Relaxed structures from a DFT study of interstitial H in amorphous In-Ga-Zn oxide (In:Ga:Zn = 10:1:1)

They can include metastable forms and reference structures, such as a clean host or a free molecule. Learned potentials proposed many of the starting structures, and made any amorphous part.

A periodic cell (Ga6HIn60O105Zn6, charge -1), relaxed in HSE06:
178
Lattice="13.2396 0 0 0 13.2396 0 0 0 13.2396" pbc="T T T"
O 9.799 10.314 0.055
O 0.885 3.343 0.403
O 5.052 7.882 0.434
Zn 9.17 12.17 0.411
In 8.471 3.379 0.457
In 6.306 9.787 0.495
O 7.058 11.854 0.533
O 9.437 1.557 0.608
In 0.834 7.927 0.584
In 2.138 11.411 0.614
O 11.462 12.577 0.628
O 5.944 1.123 0.819
In 6.055 6.006 0.914
O 1.596 0.361 1.142
O 3.378 2.852 1.1
O 2.534 6.756 1.117
O 8.057 6.259 1.233
O 6.519 3.8 1.278
In 11.137 5.532 1.257
O 3.921 12.238 1.271
In 9.436 8.46 1.369
O 2.289 9.452 1.46
O 0.254 11.071 1.533
O 12.046 1.723 1.742
In 3.246 4.879 1.768
O 7.754 9.382 1.973
O 9.598 3.992 2.134
In 12.966 13.06 2.085
In 7.102 0.05 2.22
In 0.19 3.257 2.313
In 3.843 8.191 2.313
O 5.119 10.011 2.296
O 9.069 12.605 2.427
In 3.037 1.364 2.466
In 9.978 1.868 2.59
O 0.063 7.862 2.575
O 10.655 9.689 2.57
O 4.845 5.94 2.691
O 10.316 6.9 2.66
O 12.189 4.731 2.922
Ga 6.436 3.074 3.019
Ga 4.36 11.603 2.991
O 7.816 1.837 3.174
O 1.77 4.795 3.21
In 1.039 9.769 3.192
In 8.716 5.602 3.263
O 4.859 2.308 3.522
Zn 6.598 9.063 3.504
In 9.297 10.872 3.516
O 1.391 2.144 3.596
O 5.898 12.476 3.75
In 11.561 8.25 3.783
O 3.417 13.201 3.829
O 2.89 10.755 3.95
In 0.998 6.575 4.08
O 2.33 8.144 4.054
O 0.245 12.82 4.08
O 7.008 4.411 4.191
O 7.649 7.16 4.16
O 4.982 8.203 4.198
O 10.858 1.458 4.357
In 5.721 6.256 4.673
O 12.85 9.798 4.672
O 7.82 10.016 4.709
In 5.083 0.835 4.981
O 9.644 4.721 4.996
In 1.864 3.685 5.058
In 11.656 4.736 5.059
O 12.357 6.703 5.058
In 12.836 1.244 5.171
O 10.294 11.634 5.222
In 2.072 12.333 5.207
In 3.55 9.255 5.41
O 13.031 3.283 5.52
O 10.373 8.631 5.529
In 9.799 0.334 5.703
In 8.1 3.583 5.842
O 4.419 5.062 5.792
O 1.568 5.584 5.899
In 8.35 8.09 5.923
O 7.793 13.109 5.951
In 11.484 10.315 6.234
In 7.088 11.235 6.244
O 3.016 2.555 6.271
O 6.201 2.22 6.354
O 5.19 10.333 6.355
O 3.861 13.189 6.42
O 0.97 0.294 6.612
O 6.434 7.176 6.554
O 2.457 10.754 6.657
Zn 11.54 7.416 6.831
O 11.59 0.586 6.891
O 9.131 2.06 6.861
In 4.706 3.459 7.127
In 3.137 6.112 7.132
O 3.681 8.057 7.154
O 11.499 5.481 7.437
O 7.671 9.594 7.381
O 7.884 4.788 7.472
O 12.632 9.027 7.471
O 9.535 7.431 7.705
In 7.348 0.939 7.756
In 2.559 1.094 7.805
In 5.628 8.724 7.788
Zn 1.24 9.886 7.835
In 4.22 11.619 7.774
Zn 6.48 5.987 8.098
O 6.356 12.287 8.148
Ga 12.933 13.162 8.066
O 10.532 10.687 8.363
In 10.617 1.94 8.457
O 4.627 5.13 8.545
In 9.582 5.481 8.491
In 13.053 4.848 8.608
O 12.611 2.852 8.735
O 0.155 11.424 8.68
O 3.638 2.588 8.843
O 1.769 5.607 8.801
In 9 9.11 8.877
O 8.966 0.521 9.146
O 6.9 7.742 9.23
O 3.609 13.012 9.188
O 0.998 0.698 9.257
O 4.861 10.136 9.265
O 6.566 2.051 9.393
O 11.695 0.405 9.517
O 9.85 3.583 9.499
O 2.059 9.248 9.466
In 12.12 9.673 9.495
H 7.361 5.292 9.616
O 12.88 7.756 9.968
In 10.226 12.154 9.964
In 3.143 4.268 10.072
In 6.369 11.322 10.104
In 4.677 1.262 10.195
In 1.647 7.381 10.224
O 8.351 10.755 10.218
Ga 13.16 1.933 10.315
In 6.664 3.963 10.431
O 10.346 8.805 10.483
O 12.398 5.124 10.627
O 9.896 6.018 10.57
In 0.679 12.216 10.639
O 1.464 3.036 10.94
In 8.03 1.03 10.977
Ga 10.754 4.205 11.012
O 4.218 7.612 10.95
In 3.434 9.737 10.997
O 4.804 3.372 11.141
In 6.197 7.573 11.13
O 12.039 11.192 11.058
O 6.228 13.168 11.082
O 2.29 5.685 11.44
O 11.717 2.623 11.49
In 11.621 7.286 11.528
Zn 9.051 9.655 11.705
O 0.21 0.676 11.833
O 2.156 11.32 11.786
O 9.586 13.105 11.792
O 7.527 2.79 11.925
O 6.781 5.723 11.974
O 5.187 10.641 11.986
O 3.824 1.039 12.146
In 0.559 4.635 12.115
O 2.16 8.25 12.143
In 8.718 6.287 12.335
O 7.591 8.51 12.325
Ga 3.481 6.871 12.616
In 1.878 1.697 12.723
O 10.007 4.522 12.743
O 12.583 8.836 12.749
In 11.28 1.11 12.824
In 5.239 12.717 12.94
In 5.102 2.822 13.157
O 4.349 5.193 13.21
O 12.781 6.094 13.223
O 10.303 7.256 13.171
In 11.873 10.657 13.212
